Relaxed structures from a DFT study of an adlayer of CHC on Al-terminated Al3Ti(110)

They can include metastable forms and reference structures, such as a clean host or a free molecule. Learned potentials proposed many of the starting structures, and made any amorphous part.

A slab (Al66C12H6Ti18), relaxed in rev-vdW-DF2 with the first 48 atoms held:
102
Lattice="10.842 0 0 -2.7105 12.9145 0 0 0 27.5" pbc="T T F"
Al 1.355 2.152 6
Al 4.066 2.152 6
Al 6.776 2.152 6
Al 9.487 2.152 6
Al -1.355 6.457 6
Al 1.355 6.457 6
Al 4.066 6.457 6
Al 6.776 6.457 6
Al -1.355 10.762 6
Al 1.355 10.762 6
Al 4.066 10.762 6
Al 6.776 10.762 6
Al 0 0 7.355
Ti 2.711 0 7.355
Al 5.421 0 7.355
Ti 8.132 0 7.355
Ti 0 4.305 7.355
Al 2.71 4.305 7.355
Ti 5.421 4.305 7.355
Al 8.132 4.305 7.355
Al 0 8.61 7.355
Ti 2.711 8.61 7.355
Al 5.421 8.61 7.355
Ti 8.131 8.61 7.355
Al 1.355 2.152 8.71
Al 4.066 2.152 8.71
Al 6.776 2.152 8.71
Al 9.487 2.152 8.71
Al -1.355 6.457 8.71
Al 1.355 6.457 8.71
Al 4.066 6.457 8.71
Al 6.776 6.457 8.71
Al -1.355 10.762 8.71
Al 1.355 10.762 8.71
Al 4.066 10.762 8.71
Al 6.776 10.762 8.71
Ti 0 0 10.066
Al 2.711 0 10.066
Ti 5.421 0 10.066
Al 8.132 0 10.066
Al 0 4.305 10.066
Ti 2.71 4.305 10.066
Al 5.421 4.305 10.066
Ti 8.132 4.305 10.066
Ti 0 8.61 10.066
Al 2.711 8.61 10.066
Ti 5.421 8.61 10.066
Al 8.131 8.61 10.066
Al 1.386 2.136 11.411
Al 4.032 6.434 11.433
Al 1.324 6.454 11.403
Al 9.471 6.485 11.408
Al 1.369 10.708 11.417
Al 6.822 10.798 11.402
Al 4.094 2.126 11.479
Al 9.516 2.123 11.457
Al 6.794 2.154 11.478
Al 6.736 6.496 11.541
Al 4.105 10.737 11.451
Al -1.326 10.762 11.461
Al 2.886 12.778 12.548
Al 5.44 8.689 12.644
Ti -0.062 4.275 12.741
Al 8.056 4.365 12.723
Ti 8.276 0.047 12.845
Al 2.562 4.31 12.779
Al 0.002 8.532 12.831
Ti 8.16 8.637 12.813
Ti 2.723 8.584 12.888
Al -2.538 12.847 12.878
Ti 5.331 4.319 12.959
Ti 0.232 12.907 13.081
Al 1.214 2.136 14.094
Al 1.109 6.306 14.052
Al 9.08 6.601 14.14
Al 1.319 10.558 14.144
Al 6.74 10.988 14.114
Al 3.778 2.437 14.169
Al 3.699 6.344 14.228
Al -1.337 10.664 14.206
Al 6.363 2.071 14.298
Al 9.457 2.357 14.339
C 9.245 4.452 14.258
C 4.404 8.28 14.316
C 2.123 12.397 14.345
C 7.998 1.067 14.747
C 7.876 9.536 14.72
Al 3.901 11.354 14.663
C -0.481 5.241 14.844
C 5.38 5.361 14.839
Al 6.099 7.203 14.86
C 3.664 9.399 14.941
C 4.656 0.806 14.952
C 5.463 3.967 15.044
C 7.834 8.137 15.168
C 5.349 12.606 15.188
H -0.105 4.912 15.823
H 3.15 9.127 15.883
H 4.394 0.793 16.03
H 8.496 7.891 16.024
H 6.088 12.346 15.973
H 5.598 3.557 16.062

A slab (Al66C14H7Ti18), relaxed in rev-vdW-DF2 with the first 48 atoms held:
105
Lattice="10.842 0 0 -2.7105 12.9145 0 0 0 27.5" pbc="T T F"
Al 1.355 2.152 6
Al 4.066 2.152 6
Al 6.776 2.152 6
Al 9.487 2.152 6
Al -1.355 6.457 6
Al 1.355 6.457 6
Al 4.066 6.457 6
Al 6.776 6.457 6
Al -1.355 10.762 6
Al 1.355 10.762 6
Al 4.066 10.762 6
Al 6.776 10.762 6
Al 0 0 7.355
Ti 2.711 0 7.355
Al 5.421 0 7.355
Ti 8.132 0 7.355
Ti 0 4.305 7.355
Al 2.71 4.305 7.355
Ti 5.421 4.305 7.355
Al 8.132 4.305 7.355
Al 0 8.61 7.355
Ti 2.711 8.61 7.355
Al 5.421 8.61 7.355
Ti 8.131 8.61 7.355
Al 1.355 2.152 8.71
Al 4.066 2.152 8.71
Al 6.776 2.152 8.71
Al 9.487 2.152 8.71
Al -1.355 6.457 8.71
Al 1.355 6.457 8.71
Al 4.066 6.457 8.71
Al 6.776 6.457 8.71
Al -1.355 10.762 8.71
Al 1.355 10.762 8.71
Al 4.066 10.762 8.71
Al 6.776 10.762 8.71
Ti 0 0 10.066
Al 2.711 0 10.066
Ti 5.421 0 10.066
Al 8.132 0 10.066
Al 0 4.305 10.066
Ti 2.71 4.305 10.066
Al 5.421 4.305 10.066
Ti 8.132 4.305 10.066
Ti 0 8.61 10.066
Al 2.711 8.61 10.066
Ti 5.421 8.61 10.066
Al 8.131 8.61 10.066
Al 9.481 2.146 11.395
Al 6.794 2.161 11.42
Al 4.067 6.437 11.393
Al 6.761 6.438 11.364
Al 1.335 6.466 11.385
Al 1.377 10.73 11.428
Al -1.344 10.754 11.433
Al 6.807 10.792 11.417
Al 1.374 2.168 11.478
Al 4.081 2.202 11.525
Al 9.472 6.477 11.557
Al 4.119 10.684 11.618
Al 2.82 12.883 12.549
Al -2.68 12.901 12.698
Ti 8.204 0.058 12.813
Al 8.153 4.165 12.813
Ti 5.491 4.313 12.77
Ti -0.09 4.393 12.826
Al 2.66 4.387 12.787
Al 5.407 8.357 12.799
Ti 2.767 8.625 12.825
Ti 8.102 8.637 12.808
Al 0.04 8.739 12.756
Ti 2.893 0.222 13.219
C 9.22 5.795 13.618
C 4.289 9.873 13.697
Al 9.458 2.254 14.115
Al 4.055 6.358 14.131
Al 7.205 6.403 14.065
Al 1.362 6.454 14.076
Al 6.225 10.702 14.056
Al 6.491 2.105 14.229
Al 1.282 2.533 14.303
C 1.935 12.526 14.293
Al 3.938 2.74 14.411
Al 1.294 10.547 14.407
Al -1.399 10.659 14.431
C -1.634 12.623 14.373
C -0.506 5.767 14.617
C 8.08 0.982 14.691
C 5.668 5.31 14.687
C 7.741 9.638 14.7
C 3.196 9.76 14.731
C 4.685 0.958 14.943
Al -1.041 7.721 14.871
Al 3.662 11.695 14.856
C 5.459 3.934 15.049
C 7.913 8.258 15.133
C 1.527 0.759 15.157
C 5.396 12.518 15.162
H -0.666 5.2 15.549
H 3.413 9.114 15.596
H 6.073 3.516 15.884
H 7.191 7.868 15.877
H 6.154 12.267 15.924
H 4.496 0.921 16.037
H 2.009 0.573 16.13

A slab (Al66C14H7Ti18), relaxed in rev-vdW-DF2 with the first 48 atoms held:
105
Lattice="10.842 0 0 -2.7105 12.9145 0 0 0 27.5" pbc="T T F"
Al 1.355 2.152 6
Al 4.066 2.152 6
Al 6.776 2.152 6
Al 9.487 2.152 6
Al -1.355 6.457 6
Al 1.355 6.457 6
Al 4.066 6.457 6
Al 6.776 6.457 6
Al -1.355 10.762 6
Al 1.355 10.762 6
Al 4.066 10.762 6
Al 6.776 10.762 6
Al 0 0 7.355
Ti 2.711 0 7.355
Al 5.421 0 7.355
Ti 8.132 0 7.355
Ti 0 4.305 7.355
Al 2.71 4.305 7.355
Ti 5.421 4.305 7.355
Al 8.132 4.305 7.355
Al 0 8.61 7.355
Ti 2.711 8.61 7.355
Al 5.421 8.61 7.355
Ti 8.131 8.61 7.355
Al 1.355 2.152 8.71
Al 4.066 2.152 8.71
Al 6.776 2.152 8.71
Al 9.487 2.152 8.71
Al -1.355 6.457 8.71
Al 1.355 6.457 8.71
Al 4.066 6.457 8.71
Al 6.776 6.457 8.71
Al -1.355 10.762 8.71
Al 1.355 10.762 8.71
Al 4.066 10.762 8.71
Al 6.776 10.762 8.71
Ti 0 0 10.066
Al 2.711 0 10.066
Ti 5.421 0 10.066
Al 8.132 0 10.066
Al 0 4.305 10.066
Ti 2.71 4.305 10.066
Al 5.421 4.305 10.066
Ti 8.132 4.305 10.066
Ti 0 8.61 10.066
Al 2.711 8.61 10.066
Ti 5.421 8.61 10.066
Al 8.131 8.61 10.066
Al 6.729 6.44 11.348
Al 1.354 2.165 11.405
Al 4.05 2.176 11.404
Al 6.778 2.173 11.445
Al 9.488 2.159 11.415
Al 4.057 6.425 11.445
Al 1.356 6.461 11.391
Al -1.36 10.749 11.413
Al 1.356 10.733 11.395
Al 6.811 10.804 11.408
Al 9.482 6.462 11.511
Al 4.109 10.747 11.579
Al 5.468 0.08 12.605
Al 0.073 8.702 12.724
Al 8.166 4.131 12.834
Ti 5.41 4.202 12.84
Ti -0.067 4.437 12.835
Al 5.369 8.411 12.823
Ti 8.131 8.55 12.82
Ti 0.056 12.886 12.821
Al 0.052 0.101 12.853
Ti 8.164 0.13 12.852
Al 2.655 4.371 12.893
Ti 2.766 8.706 12.863
C 9.186 5.845 13.548
C 4.289 10.02 13.628
Al 7.207 6.39 14.024
Al 1.334 2.243 14.091
Al 3.918 2.195 14.149
Al 1.374 6.494 14.071
Al -1.556 10.799 14.138
Al 6.143 10.817 14.084
Al 9.596 2.276 14.171
Al 4.097 6.356 14.183
Al 1.309 10.807 14.223
C 4.139 0.066 14.253
Al 6.564 2.166 14.6
C -0.548 5.881 14.574
C 7.652 9.69 14.581
C 3.2 10.201 14.645
C 5.766 5.262 14.727
C 8.195 1.061 14.764
Al -1.02 7.816 15.029
C 7.847 8.323 15.013
Al 3.672 12.185 15.031
C 5.629 3.912 15.125
C 5.58 12.581 15.176
C 5.012 0.747 15.303
C -0.093 10.048 15.44
H -0.688 5.244 15.467
H 3.298 9.591 15.562
H 4.884 3.668 15.912
H 7.239 7.956 15.862
H 6.395 12.32 15.877
H 4.544 0.834 16.304
C -0.188 9.087 16.333
H 0.278 8.946 17.313

A slab (Al66C14H7Ti18), relaxed in rev-vdW-DF2 with the first 48 atoms held:
105
Lattice="10.842 0 0 -2.7105 12.9145 0 0 0 27.5" pbc="T T F"
Al 1.355 2.152 6
Al 4.066 2.152 6
Al 6.776 2.152 6
Al 9.487 2.152 6
Al -1.355 6.457 6
Al 1.355 6.457 6
Al 4.066 6.457 6
Al 6.776 6.457 6
Al -1.355 10.762 6
Al 1.355 10.762 6
Al 4.066 10.762 6
Al 6.776 10.762 6
Al 0 0 7.355
Ti 2.711 0 7.355
Al 5.421 0 7.355
Ti 8.132 0 7.355
Ti 0 4.305 7.355
Al 2.71 4.305 7.355
Ti 5.421 4.305 7.355
Al 8.132 4.305 7.355
Al 0 8.61 7.355
Ti 2.711 8.61 7.355
Al 5.421 8.61 7.355
Ti 8.131 8.61 7.355
Al 1.355 2.152 8.71
Al 4.066 2.152 8.71
Al 6.776 2.152 8.71
Al 9.487 2.152 8.71
Al -1.355 6.457 8.71
Al 1.355 6.457 8.71
Al 4.066 6.457 8.71
Al 6.776 6.457 8.71
Al -1.355 10.762 8.71
Al 1.355 10.762 8.71
Al 4.066 10.762 8.71
Al 6.776 10.762 8.71
Ti 0 0 10.066
Al 2.711 0 10.066
Ti 5.421 0 10.066
Al 8.132 0 10.066
Al 0 4.305 10.066
Ti 2.71 4.305 10.066
Al 5.421 4.305 10.066
Ti 8.132 4.305 10.066
Ti 0 8.61 10.066
Al 2.711 8.61 10.066
Ti 5.421 8.61 10.066
Al 8.131 8.61 10.066
Al 6.754 6.445 11.347
Al 9.48 2.144 11.393
Al 4.076 2.16 11.418
Al 4.062 6.436 11.409
Al 1.331 6.476 11.389
Al 1.377 10.733 11.432
Al -1.34 10.762 11.439
Al 6.804 10.795 11.417
Al 1.376 2.166 11.465
Al 6.787 2.181 11.462
Al 9.468 6.47 11.546
Al 4.113 10.695 11.627
Al 5.529 0.012 12.567
Al 0.011 0.003 12.705
Al 0.041 8.734 12.747
Ti 8.195 0.071 12.832
Al 8.142 4.157 12.813
Ti 5.425 4.306 12.754
Ti -0.089 4.395 12.835
Al 2.64 4.452 12.805
Al 5.403 8.351 12.806
Ti 2.765 8.63 12.827
Ti 8.105 8.629 12.804
Ti 2.878 0.135 13.124
C 9.213 5.805 13.597
C 4.286 9.871 13.697
Al 3.941 2.553 14.034
Al 7.222 6.407 14.05
Al 9.438 2.252 14.109
Al 1.368 6.466 14.096
Al 6.216 10.704 14.055
Al 4.099 6.358 14.166
Al 1.273 2.497 14.261
C 1.922 12.491 14.29
Al 1.289 10.524 14.413
Al -1.403 10.658 14.42
C -1.628 12.63 14.374
Al 6.503 2.165 14.478
C -0.522 5.778 14.606
C 8.075 0.97 14.718
C 5.75 5.256 14.671
C 7.733 9.636 14.685
C 3.196 9.744 14.733
C 4.639 0.924 14.93
Al -1.031 7.741 14.878
Al 3.655 11.679 14.854
C 5.543 3.877 15.014
C 7.912 8.256 15.123
C 1.543 0.752 15.163
C 5.392 12.497 15.173
H -0.69 5.213 15.536
H 3.416 9.092 15.593
H 4.811 3.676 15.836
H 7.193 7.867 15.871
H 6.148 12.236 15.934
H 4.37 0.927 16.005
H 2.046 0.551 16.121

A slab (Al66C16H8Ti18), relaxed in rev-vdW-DF2 with the first 48 atoms held:
108
Lattice="10.842 0 0 -2.7105 12.9145 0 0 0 27.5" pbc="T T F"
Al 1.355 2.152 6
Al 4.066 2.152 6
Al 6.776 2.152 6
Al 9.487 2.152 6
Al -1.355 6.457 6
Al 1.355 6.457 6
Al 4.066 6.457 6
Al 6.776 6.457 6
Al -1.355 10.762 6
Al 1.355 10.762 6
Al 4.066 10.762 6
Al 6.776 10.762 6
Al 0 0 7.355
Ti 2.711 0 7.355
Al 5.421 0 7.355
Ti 8.132 0 7.355
Ti 0 4.305 7.355
Al 2.71 4.305 7.355
Ti 5.421 4.305 7.355
Al 8.132 4.305 7.355
Al 0 8.61 7.355
Ti 2.711 8.61 7.355
Al 5.421 8.61 7.355
Ti 8.131 8.61 7.355
Al 1.355 2.152 8.71
Al 4.066 2.152 8.71
Al 6.776 2.152 8.71
Al 9.487 2.152 8.71
Al -1.355 6.457 8.71
Al 1.355 6.457 8.71
Al 4.066 6.457 8.71
Al 6.776 6.457 8.71
Al -1.355 10.762 8.71
Al 1.355 10.762 8.71
Al 4.066 10.762 8.71
Al 6.776 10.762 8.71
Ti 0 0 10.066
Al 2.711 0 10.066
Ti 5.421 0 10.066
Al 8.132 0 10.066
Al 0 4.305 10.066
Ti 2.71 4.305 10.066
Al 5.421 4.305 10.066
Ti 8.132 4.305 10.066
Ti 0 8.61 10.066
Al 2.711 8.61 10.066
Ti 5.421 8.61 10.066
Al 8.131 8.61 10.066
Al 6.791 2.135 11.366
Al 9.494 2.146 11.421
Al 4.084 6.433 11.395
Al 6.773 6.444 11.362
Al 1.351 6.475 11.392
Al 1.368 10.728 11.42
Al 6.767 10.775 11.39
Al 1.374 2.199 11.466
Al 4.054 2.155 11.516
Al -1.357 10.809 11.5
Al 9.475 6.467 11.551
Al 4.06 10.722 11.636
Al 5.411 0.104 12.629
Al 2.783 4.307 12.608
Al 8.067 12.858 12.649
Al 0.018 8.723 12.731
Ti 8.124 0.059 12.825
Al 8.245 4.146 12.778
Ti 5.569 4.237 12.819
Al 5.394 8.38 12.796
Ti 2.757 8.593 12.832
Ti 8.082 8.638 12.807
Ti 0.005 4.452 12.86
Ti 2.676 0.125 13.301
C 9.229 5.741 13.633
C 4.276 9.899 13.687
Al 6.184 10.73 14.043
Al 6.819 2.294 14.082
Al 7.266 6.412 14.067
Al 1.35 6.526 14.142
Al 9.748 2.011 14.193
Al 4.039 6.305 14.166
C 0.745 0.638 14.357
Al 1.399 2.533 14.356
Al 1.287 10.469 14.359
C 1.797 12.505 14.352
C 2.44 4.842 14.513
Al -1.423 10.64 14.463
C -0.532 5.86 14.631
C 7.67 9.615 14.624
C 8.135 1.023 14.745
Al 4.059 2.651 14.714
C 5.706 5.321 14.674
C 3.212 9.788 14.737
Al 3.578 11.758 14.878
C 5.639 3.931 15.033
Al -0.991 7.883 14.998
C 4.068 0.745 15.125
C 7.885 8.242 15.093
C -1.434 12.498 15.128
C 5.336 12.546 15.168
C 2.515 3.767 15.482
H -0.63 5.281 15.566
H 3.457 9.178 15.62
H 7.183 7.869 15.866
H 6.094 12.212 15.902
H 6.144 3.58 15.957
H 3.708 0.525 16.147
H -1.034 12.703 16.134
H 2.459 3.989 16.557

A slab (Al66C16H8Ti18), relaxed in rev-vdW-DF2 with the first 48 atoms held:
108
Lattice="10.842 0 0 -2.7105 12.9145 0 0 0 27.5" pbc="T T F"
Al 1.355 2.152 6
Al 4.066 2.152 6
Al 6.776 2.152 6
Al 9.487 2.152 6
Al -1.355 6.457 6
Al 1.355 6.457 6
Al 4.066 6.457 6
Al 6.776 6.457 6
Al -1.355 10.762 6
Al 1.355 10.762 6
Al 4.066 10.762 6
Al 6.776 10.762 6
Al 0 0 7.355
Ti 2.711 0 7.355
Al 5.421 0 7.355
Ti 8.132 0 7.355
Ti 0 4.305 7.355
Al 2.71 4.305 7.355
Ti 5.421 4.305 7.355
Al 8.132 4.305 7.355
Al 0 8.61 7.355
Ti 2.711 8.61 7.355
Al 5.421 8.61 7.355
Ti 8.131 8.61 7.355
Al 1.355 2.152 8.71
Al 4.066 2.152 8.71
Al 6.776 2.152 8.71
Al 9.487 2.152 8.71
Al -1.355 6.457 8.71
Al 1.355 6.457 8.71
Al 4.066 6.457 8.71
Al 6.776 6.457 8.71
Al -1.355 10.762 8.71
Al 1.355 10.762 8.71
Al 4.066 10.762 8.71
Al 6.776 10.762 8.71
Ti 0 0 10.066
Al 2.711 0 10.066
Ti 5.421 0 10.066
Al 8.132 0 10.066
Al 0 4.305 10.066
Ti 2.71 4.305 10.066
Al 5.421 4.305 10.066
Ti 8.132 4.305 10.066
Ti 0 8.61 10.066
Al 2.711 8.61 10.066
Ti 5.421 8.61 10.066
Al 8.131 8.61 10.066
Al 9.479 2.144 11.409
Al 1.364 2.189 11.437
Al 6.772 2.153 11.415
Al 4.064 6.432 11.38
Al 6.753 6.427 11.375
Al 1.358 6.452 11.39
Al 1.362 10.734 11.404
Al 6.791 10.787 11.391
Al 4.041 2.186 11.547
Al -1.352 10.791 11.475
Al 9.468 6.459 11.561
Al 4.095 10.713 11.58
Al 5.45 0.032 12.561
Al 10.8 0.012 12.701
Ti 8.154 0.057 12.805
Al 8.152 4.146 12.812
Ti 5.471 4.263 12.822
Ti -0.078 4.382 12.837
Al 2.704 4.377 12.799
Al 5.409 8.391 12.799
Al 0.055 8.706 12.761
Ti 2.78 8.651 12.783
Ti 8.097 8.651 12.797
Ti 0.034 12.87 12.967
C 9.215 5.754 13.615
C 4.287 9.924 13.652
Al 6.211 10.749 14.032
Al 9.542 2.207 14.144
Al 7.287 6.432 14.062
Al 1.307 6.47 14.133
Al 1.361 2.472 14.243
Al 4.175 6.363 14.155
C 1.081 0.499 14.318
Al 6.47 2.109 14.251
Al 1.322 10.614 14.31
C 1.847 12.683 14.329
Al -1.355 10.586 14.453
C -0.547 5.811 14.625
C 7.709 9.647 14.623
C 8.072 1.025 14.689
Al 3.94 2.794 14.73
C 5.813 5.319 14.669
C 3.189 9.823 14.675
Al 3.618 11.789 14.836
Al -1.006 7.818 14.96
C 4.78 0.993 15.15
C 5.55 3.978 15.113
C 7.902 8.276 15.104
C -1.089 12.42 15.111
C 5.375 12.553 15.147
H -0.687 5.253 15.566
H 3.386 9.204 15.565
C 2.537 6.303 15.67
H 6.221 3.565 15.907
H 7.181 7.91 15.861
H 6.131 12.281 15.905
H -0.517 12.671 16.02
H 4.896 0.826 16.242
C 3.532 6.241 16.412
H 4.302 6.16 17.156

A slab (Al66C16H8Ti18), relaxed in rev-vdW-DF2 with the first 48 atoms held:
108
Lattice="10.842 0 0 -2.7105 12.9145 0 0 0 27.5" pbc="T T F"
Al 1.355 2.152 6
Al 4.066 2.152 6
Al 6.776 2.152 6
Al 9.487 2.152 6
Al -1.355 6.457 6
Al 1.355 6.457 6
Al 4.066 6.457 6
Al 6.776 6.457 6
Al -1.355 10.762 6
Al 1.355 10.762 6
Al 4.066 10.762 6
Al 6.776 10.762 6
Al 0 0 7.355
Ti 2.711 0 7.355
Al 5.421 0 7.355
Ti 8.132 0 7.355
Ti 0 4.305 7.355
Al 2.71 4.305 7.355
Ti 5.421 4.305 7.355
Al 8.132 4.305 7.355
Al 0 8.61 7.355
Ti 2.711 8.61 7.355
Al 5.421 8.61 7.355
Ti 8.131 8.61 7.355
Al 1.355 2.152 8.71
Al 4.066 2.152 8.71
Al 6.776 2.152 8.71
Al 9.487 2.152 8.71
Al -1.355 6.457 8.71
Al 1.355 6.457 8.71
Al 4.066 6.457 8.71
Al 6.776 6.457 8.71
Al -1.355 10.762 8.71
Al 1.355 10.762 8.71
Al 4.066 10.762 8.71
Al 6.776 10.762 8.71
Ti 0 0 10.066
Al 2.711 0 10.066
Ti 5.421 0 10.066
Al 8.132 0 10.066
Al 0 4.305 10.066
Ti 2.71 4.305 10.066
Al 5.421 4.305 10.066
Ti 8.132 4.305 10.066
Ti 0 8.61 10.066
Al 2.711 8.61 10.066
Ti 5.421 8.61 10.066
Al 8.131 8.61 10.066
Al 4.085 2.147 11.425
Al -1.342 6.49 11.443
Al 1.358 6.489 11.442
Al 1.353 10.761 11.414
Al 6.791 2.126 11.532
Al 9.485 2.152 11.524
Al 4.065 6.436 11.495
Al 6.772 6.47 11.518
Al -1.365 10.708 11.453
Al 6.741 10.747 11.458
Al 4.037 10.808 11.455
Al 1.342 2.155 11.555
Al 8.085 12.818 12.528
Al 2.728 4.303 12.629
Al 8.107 4.38 12.572
Ti 2.739 8.636 12.743
Al 2.704 12.906 12.671
Al -0.008 8.605 12.751
Al 5.443 8.659 12.777
Ti 5.413 4.275 12.86
Ti 8.11 8.572 12.875
Ti 5.383 12.905 12.864
Ti 2.657 0.015 13.313
Ti -0.024 4.274 13.339
Al 4.343 2.03 14.211
Al 1.238 10.522 14.193
Al 7.077 10.939 14.167
C 8.933 4.848 14.311
Al 1.423 6.938 14.257
C 4.156 8.936 14.267
Al 3.992 10.916 14.332
C -2.042 12.256 14.29
C 1.956 5.018 14.365
Al 3.898 5.948 14.364
Al -1.132 6.707 14.434
C 1.582 12.659 14.443
Al 9.933 1.742 14.462
Al 1.699 2.235 14.45
Al -1.255 10.404 14.492
Al 7.376 2.291 14.634
Al 7.161 6.02 14.557
C 5.725 3.374 14.734
C 8.071 7.772 14.835
C 8.371 0.583 14.869
C 3.424 7.823 14.874
C 9.052 3.526 14.972
C 5.639 12.064 15.017
C 0.81 0.557 15.089
C 5.588 4.819 15.086
C 8.042 9.18 15.1
C 1.4 3.988 15.186
C 2.415 11.784 15.248
H 2.961 8.049 15.858
H 7.405 9.511 15.949
H 5.193 11.698 15.967
H 9.319 3.592 16.051
H 5.125 5.045 16.07
H 1.024 0.419 16.168
H 0.959 4.237 16.164
H 2.317 11.822 16.346

A slab (Al66C20H10Ti18), relaxed in rev-vdW-DF2 with the first 48 atoms held:
114
Lattice="10.842 0 0 -2.7105 12.9145 0 0 0 27.5" pbc="T T F"
Al 1.355 2.152 6
Al 4.066 2.152 6
Al 6.776 2.152 6
Al 9.487 2.152 6
Al -1.355 6.457 6
Al 1.355 6.457 6
Al 4.066 6.457 6
Al 6.776 6.457 6
Al -1.355 10.762 6
Al 1.355 10.762 6
Al 4.066 10.762 6
Al 6.776 10.762 6
Al 0 0 7.355
Ti 2.711 0 7.355
Al 5.421 0 7.355
Ti 8.132 0 7.355
Ti 0 4.305 7.355
Al 2.71 4.305 7.355
Ti 5.421 4.305 7.355
Al 8.132 4.305 7.355
Al 0 8.61 7.355
Ti 2.711 8.61 7.355
Al 5.421 8.61 7.355
Ti 8.131 8.61 7.355
Al 1.355 2.152 8.71
Al 4.066 2.152 8.71
Al 6.776 2.152 8.71
Al 9.487 2.152 8.71
Al -1.355 6.457 8.71
Al 1.355 6.457 8.71
Al 4.066 6.457 8.71
Al 6.776 6.457 8.71
Al -1.355 10.762 8.71
Al 1.355 10.762 8.71
Al 4.066 10.762 8.71
Al 6.776 10.762 8.71
Ti 0 0 10.066
Al 2.711 0 10.066
Ti 5.421 0 10.066
Al 8.132 0 10.066
Al 0 4.305 10.066
Ti 2.71 4.305 10.066
Al 5.421 4.305 10.066
Ti 8.132 4.305 10.066
Ti 0 8.61 10.066
Al 2.711 8.61 10.066
Ti 5.421 8.61 10.066
Al 8.131 8.61 10.066
Al 4.066 2.156 11.384
Al 4.048 10.789 11.357
Al 6.757 2.127 11.488
Al 9.464 2.131 11.462
Al 1.335 2.159 11.474
Al 4.037 6.406 11.467
Al 6.775 6.411 11.454
Al -1.352 6.472 11.457
Al 1.364 6.474 11.497
Al -1.395 10.728 11.468
Al 1.313 10.789 11.488
Al 6.722 10.728 11.551
Al 8.097 4.305 12.582
Al 8.024 12.81 12.597
Al 5.406 0.008 12.698
Al 2.715 4.112 12.711
Al -0.018 8.494 12.653
Al 5.457 8.464 12.678
Ti 5.383 4.269 12.797
Ti 8.076 8.523 12.841
Ti 2.736 8.687 12.769
Ti 5.349 12.912 12.86
Ti -0.162 12.807 13.17
Ti -0.019 4.288 13.292
Al 4.214 10.783 14.008
Al 9.83 1.759 14.201
Al 7.11 6.143 14.18
C 4.339 8.837 14.224
Al -1.221 10.411 14.213
C 4.352 0.439 14.322
C 0.763 0.602 14.279
C 8.925 4.927 14.298
C 1.947 5.101 14.339
Al 3.932 5.967 14.285
Al 1.585 7.067 14.446
Al 1.449 10.593 14.353
Al 1.568 2.361 14.534
Al 4.311 2.372 14.46
Al -1.203 6.752 14.612
C 0.28 9.001 14.638
Al 7.36 2.358 14.678
C 5.875 3.589 14.698
Al 7.11 11.084 14.745
C 7.988 9.323 14.762
C 8.307 0.651 14.857
C 9.039 3.575 14.881
C 3.504 7.833 14.852
C -1.962 12.183 14.925
C 5.684 5.019 15.014
C 7.947 7.924 14.997
C 1.02 4.377 15.092
C 5.439 12.145 15.113
C 1.165 12.339 15.15
C 0.174 7.838 15.548
H 3.069 8.132 15.834
H 9.375 3.563 15.941
H 7.456 7.597 15.938
H 4.729 11.896 15.933
C 2.847 2.561 16.032
H 5.204 5.253 15.991
H -1.624 12.174 15.984
H 0.738 4.568 16.138
H 0.708 12.579 16.124
H 0.2 8 16.634
C 3.794 2.755 16.803
H 4.547 2.934 17.547
